Relaxed surfaces of CuHf2Zr2Hg (P4/mmm)

Miller indices refer to the conventional cell with roughly a = 3.3 Å, c = 11.4 Å. A slab's termination, or an adsorbate's site, needn't be the most stable one. Unless it was free, the lattice is the bulk crystal's, which may come from another functional.

A (001) slab (2 Cu, 4 Hf, 2 Hg and 4 Zr atoms), relaxed in r2SCAN:
12
Lattice="4.4972 0 0 0 4.4972 0 0 0 27.0815" pbc="T T F"
Hg 2.249 0 7.682
Zr 0 0 9.762
Zr 2.249 2.249 9.762
Hf 0 2.249 11.833
Hf 2.249 0 11.878
Cu 0 0 13.541
Cu 2.249 2.249 13.541
Hf 2.249 0 15.249
Hf 0 2.249 15.204
Zr 0 0 17.32
Zr 2.249 2.249 17.32
Hg 0 2.249 19.4

A (001) slab (1 Cu, 2 Hf, 1 Hg and 2 Zr atoms), relaxed in r2SCAN with the first 2 atoms held:
6
Lattice="3.18 0 0 0 3.18 0 0 0 24.9107" pbc="T T F"
Hf 1.59 1.59 11.838
Cu 0 0 13.541
Hg 1.59 1.59 7.609
Zr 0 0 9.691
Hf 1.59 1.59 15.229
Zr 0 0 17.282
